Relaxed structures: Zn0.3125Mg0.6875Se/Zn0.625Mg0.375S0.0625Se0.6875Te0.25 on Zn0.625Mg0.375S0.0625Se0.6875Te0.25(001)

Each layer is strained to the substrate's lattice, and an alloy is one quasirandom cell.

Bulk Zn0.3125Mg0.6875Se, strained in its (001) plane (11 Mg, 16 Se and 5 Zn atoms), relaxed in r2SCAN+rVV10:
32
Lattice="8.2788 0 0 0 8.2788 0 0 0 11.6631" pbc="T T T"
Zn 0.01 0.026 0.727
Zn 4.136 0.035 0.722
Mg 4.139 4.126 0.735
Zn 8.276 4.116 0.728
Se 2.074 0.004 2.082
Se 6.211 0.063 2.104
Se 2.009 4.14 2.125
Se 6.269 4.068 2.16
Zn 6.233 2.048 3.577
Mg 2.067 2.067 3.586
Mg 2.063 6.214 3.585
Mg 6.213 6.212 3.584
Se 4.207 2.071 5.01
Se 8.227 2.063 5.031
Se 0.005 6.215 5.092
Se 4.132 6.21 5.082
Mg 4.14 0.021 6.564
Mg 8.277 0.017 6.566
Mg 0 4.124 6.565
Mg 4.139 4.121 6.566
Se 6.213 0.001 8.045
Se 2.062 0.058 8.08
Se 2.068 4.068 8.097
Se 6.209 4.143 8.056
Zn 2.048 2.049 9.54
Mg 6.211 2.067 9.528
Mg 2.063 6.212 9.537
Mg 6.216 6.216 9.536
Se 4.075 2.022 10.939
Se 0.051 2.071 10.989
Se 4.147 6.273 11.013
Se 8.271 6.209 11.059

Bulk Zn0.625Mg0.375S0.0625Se0.6875Te0.25, strained in its (001) plane (6 Mg, 1 S, 11 Se, 4 Te and 10 Zn atoms), relaxed in r2SCAN+rVV10:
32
Lattice="8.2788 0 0 0 8.2788 0 0 0 11.7065" pbc="T T T"
Mg 8.224 0.058 0.812
Mg 0.005 4.086 0.81
Zn 4.165 0.138 0.93
Zn 4.105 4.054 0.898
S 6.17 0.126 2.219
Se 6.167 4.033 2.23
Se 2.087 0.047 2.285
Se 2.087 4.117 2.291
Mg 6.29 6.273 3.493
Zn 6.193 2.027 3.639
Zn 2.01 6.216 3.605
Zn 2.086 2.091 3.686
Se 4.148 2.087 5.048
Se 8.273 2.094 5.003
Se 0.042 6.186 5.073
Te 4.102 6.172 5.113
Zn 0.034 0.037 6.353
Zn 4.114 0.102 6.463
Zn 0.022 4.097 6.474
Zn 4.134 4.015 6.591
Te 6.243 0.048 7.922
Se 6.248 4.088 7.893
Te 2.047 0.061 8.008
Se 2.052 4.016 7.961
Mg 1.97 6.044 9.515
Mg 6.31 6.092 9.463
Zn 2.093 2.138 9.582
Mg 6.204 2.188 9.612
Se 0.07 2.089 10.978
Se 4.074 2.102 11.099
Se 8.261 6.195 11.092
Te 4.155 6.227 11.163

A superlattice of the two layers (24 Mg, 2 S, 41 Se, 5 Te and 24 Zn atoms), relaxed in r2SCAN:
96
Lattice="8.2788 0 0 0 8.2788 0 0 0 35.0595" pbc="T T T"
Zn 8.263 0.023 0.635
Zn 8.25 4.119 0.607
Zn 4.143 0.093 0.726
Mg 4.152 3.979 0.738
Se 2.037 0.034 2.039
Se 6.226 0.068 2.094
Se 1.974 4.123 2.059
Se 6.292 4.074 2.136
Mg 2.047 6.22 3.526
Mg 2.021 2.074 3.569
Zn 6.242 2.054 3.565
Mg 6.219 6.219 3.572
Se 4.186 2.077 4.977
Se 8.215 2.069 5.049
Se 4.116 6.21 5.047
Se 0.012 6.214 5.079
Mg 4.131 0.028 6.537
Mg 4.133 4.12 6.547
Mg 8.271 0.014 6.562
Mg 8.271 4.13 6.571
Se 6.202 8.278 8.044
Se 2.059 0.058 8.079
Se 2.066 4.081 8.099
Se 6.198 4.147 8.065
Zn 2.047 2.055 9.545
Mg 6.217 2.061 9.544
Mg 2.051 6.221 9.559
Mg 6.219 6.224 9.56
Se 4.075 2.023 10.957
Se 0.055 2.079 11.03
Se 4.14 6.264 11.028
Se 8.27 6.203 11.101
Zn 0.008 0.026 12.436
Zn 4.122 0.029 12.404
Mg 4.129 4.122 12.426
Zn 0.018 4.117 12.472
Se 6.187 0.066 13.801
Se 2.082 8.273 13.795
Se 6.249 4.08 13.878
Se 2.037 4.159 13.887
Mg 2.098 2.045 15.309
Zn 6.187 2.048 15.289
Mg 6.203 6.233 15.303
Mg 2.089 6.247 15.366
Se 8.223 2.032 16.674
Se 4.209 2.045 16.802
Se 8.263 6.258 16.803
Se 4.172 6.237 16.888
Mg 8.272 4.096 18.147
Zn 4.17 4.114 18.199
Zn 4.221 0.032 18.295
Mg 8.21 0.063 18.278
Se 2.12 4.11 19.594
Se 6.183 4.062 19.612
Se 2.127 0.025 19.657
S 6.168 0.093 19.662
Mg 6.312 6.262 20.934
Zn 6.183 2.04 21.034
Zn 2.104 2.094 21.04
Zn 2.034 6.181 20.976
Se 0.008 2.096 22.388
Se 4.141 2.096 22.455
Se 0.075 6.172 22.484
Te 4.102 6.161 22.526
Zn 0.037 0.036 23.762
Zn 4.115 0.1 23.872
Zn 0.027 4.082 23.906
Zn 4.122 4.016 24.026
Te 6.244 0.041 25.348
Se 6.244 4.09 25.328
Te 2.05 0.079 25.435
Se 2.049 4.031 25.411
Mg 6.301 6.086 26.916
Zn 2.085 2.147 27.036
Mg 6.183 2.191 27.046
Mg 1.979 6.074 26.958
Se 0.054 2.12 28.428
Se 8.264 6.195 28.535
Se 4.069 2.112 28.565
Te 4.152 6.211 28.631
Mg 8.234 0.07 29.944
Mg 0.027 4.105 30.001
Zn 4.162 0.135 30.095
Zn 4.105 4.051 30.11
Se 2.066 0.035 31.446
S 6.191 0.13 31.352
Se 6.185 4.032 31.438
Se 2.084 4.112 31.532
Mg 6.299 6.31 32.658
Zn 6.214 1.987 32.828
Zn 1.995 6.24 32.841
Zn 2.049 2.039 32.901
Se 4.153 1.988 34.22
Se 8.25 2.055 34.265
Se 0.001 6.226 34.3
Te 4.134 6.252 34.298
